Relaxed structures from a DFT study of B on Si's site next to a vacancy of O in Si2N2O (Cmc21)

They can include metastable forms, forms that only their symmetry keeps from distorting, and reference structures, such as a clean host or a free molecule. Many lattices were held, and may come from another functional. Learned potentials proposed many of the starting structures, and made any amorphous part.

A supercell with the defect (1 B, 64 N, 31 O and 63 Si atoms, net moment 1 μB), relaxed in HSE06:
159
Lattice="4.4423 8.2515 -9.7118 -4.4423 -8.2515 -9.7118 -13.327 -2.7505 0" pbc="T T T"
N -1.97 -0.677 -18.675
Si -11.724 -3.524 -17.059
Si -10.464 -0.853 -17.028
Si -7.31 -0.831 -16.999
Si -1.561 -0.821 -17.016
O -13.299 -3.871 -16.867
O -8.886 -1.156 -16.778
N -11.38 -2.06 -16.236
N -6.395 -2.074 -16.24
N -2.457 -2.072 -16.24
N -6.935 0.674 -16.237
N -1.943 0.681 -16.245
Si -10.467 -4.658 -14.586
Si -7.313 -4.671 -14.574
Si -11.756 -1.922 -14.57
Si -6.013 -1.924 -14.57
Si -2.859 -1.924 -14.574
Si -10.457 0.812 -14.591
Si -7.307 0.826 -14.567
Si -1.575 0.829 -14.57
O -8.889 -4.35 -14.346
O -4.436 -1.607 -14.347
O -8.885 1.136 -14.346
O -0.002 1.149 -14.332
N -10.844 -6.164 -13.819
N -11.381 -3.425 -13.811
N -6.393 -3.429 -13.812
N -2.493 -3.429 -13.812
N -10.833 -0.683 -13.815
N -6.926 -0.678 -13.808
N -1.948 -0.679 -13.813
N -6.399 2.073 -13.803
N -2.496 2.071 -13.814
Si 1.589 4.668 -12.15
Si -10.468 -6.316 -12.145
Si -7.32 -6.32 -12.147
Si -11.757 -3.575 -12.14
Si -6.017 -3.577 -12.14
Si -2.87 -3.581 -12.143
Si -10.456 -0.831 -12.143
Si -7.307 -0.828 -12.138
Si -1.577 -0.832 -12.141
Si -6.015 1.921 -12.136
Si -2.865 1.92 -12.141
Si -1.564 4.674 -12.144
O -8.894 -6.632 -11.909
O -13.33 -3.896 -11.901
O -4.444 -3.901 -11.902
O -8.881 -1.15 -11.906
O -4.44 1.605 -11.9
O 0.012 4.362 -11.909
N -15.272 -7.567 -11.392
N -11.374 -7.563 -11.379
N -10.844 -4.817 -11.379
N -6.941 -4.816 -11.384
N -11.376 -2.071 -11.38
N -6.386 -2.068 -11.381
N -2.495 -2.076 -11.385
N -10.83 0.673 -11.384
N -6.934 0.679 -11.379
N -1.951 0.673 -11.383
N -6.384 3.42 -11.372
N -2.474 3.424 -11.386
N 1.975 6.172 -11.391
B -15.595 -10.283 -9.742
Si -14.923 -7.481 -9.721
Si -11.762 -7.429 -9.707
Si -6.011 -7.415 -9.715
Si -10.471 -4.674 -9.707
Si -7.32 -4.663 -9.713
Si -2.863 -1.95 -9.713
Si -11.752 -1.926 -9.708
Si -6.012 -1.919 -9.708
Si -10.459 0.819 -9.711
Si -7.311 0.837 -9.71
Si -1.572 0.81 -9.712
Si -5.995 3.589 -9.715
Si -2.843 3.565 -9.714
Si -1.567 6.324 -9.715
Si 1.58 6.318 -9.722
O -13.346 -7.158 -9.463
O -8.896 -4.355 -9.475
O -4.434 -1.622 -9.464
O -8.887 1.137 -9.471
O 0 1.135 -9.473
O -4.416 3.874 -9.478
O 0.007 6.639 -9.49
N -15.276 -9.043 -9.014
N -11.366 -8.935 -8.956
N -6.947 -6.168 -8.951
N -2.506 -3.474 -8.964
N -6.403 -3.422 -8.952
N -6.919 -0.665 -8.952
N -1.943 -0.703 -8.958
N -2.483 2.057 -8.955
N -1.933 4.815 -8.957
N 1.954 4.816 -8.955
N -6.82 4.938 -9.005
N -10.856 -6.176 -8.943
N -11.379 -3.429 -8.943
N -10.837 -0.684 -8.946
N -6.418 2.102 -8.95
Si -10.468 -6.322 -7.271
Si -7.316 -6.324 -7.279
Si -11.753 -3.576 -7.271
Si -6.024 -3.574 -7.281
Si -2.875 -3.591 -7.29
Si -10.456 -0.833 -7.274
Si -7.305 -0.817 -7.283
Si -1.576 -0.835 -7.284
Si -6.027 1.944 -7.284
Si -2.871 1.92 -7.286
Si -1.565 4.673 -7.284
Si 1.589 4.673 -7.279
O -4.451 1.619 -7.055
O -8.891 -6.641 -7.043
O -13.328 -3.889 -7.034
O -4.45 -3.902 -7.044
O -8.879 -1.145 -7.048
O 0.011 4.371 -7.035
N -15.277 -7.592 -6.558
N -6.398 3.462 -6.551
N -10.845 -4.818 -6.501
N -6.944 -4.815 -6.523
N -11.368 -2.076 -6.505
N -6.386 -2.062 -6.527
N -2.49 -2.086 -6.534
N -10.834 0.671 -6.514
N -6.94 0.694 -6.528
N -1.964 0.669 -6.527
N -2.483 3.426 -6.531
Si -7.317 -4.669 -4.851
Si -6.006 -1.92 -4.856
Si -2.857 -1.932 -4.859
Si -7.31 0.832 -4.856
Si -1.579 0.824 -4.858
Si -10.47 -4.658 -4.824
Si -11.757 -1.926 -4.834
Si -10.465 0.816 -4.839
O -8.889 -4.351 -4.601
O -4.429 -1.61 -4.618
O -8.888 1.124 -4.605
O -0.007 1.148 -4.621
N -6.389 -3.427 -4.102
N -2.485 -3.443 -4.113
N -10.854 -0.684 -4.064
N -6.913 -0.67 -4.1
N -1.933 -0.69 -4.101
N -2.5 2.071 -4.105
N -11.367 -3.406 -4.036
Si -10.446 -0.831 -2.395
Si -7.291 -0.819 -2.43
Si -1.56 -0.819 -2.426
Si -11.723 -3.539 -2.342
O -8.863 -1.128 -2.2
O -13.309 -3.823 -2.15
N -6.384 -2.072 -1.675
N -1.972 0.683 -1.68
N -11.245 -2.087 -1.503
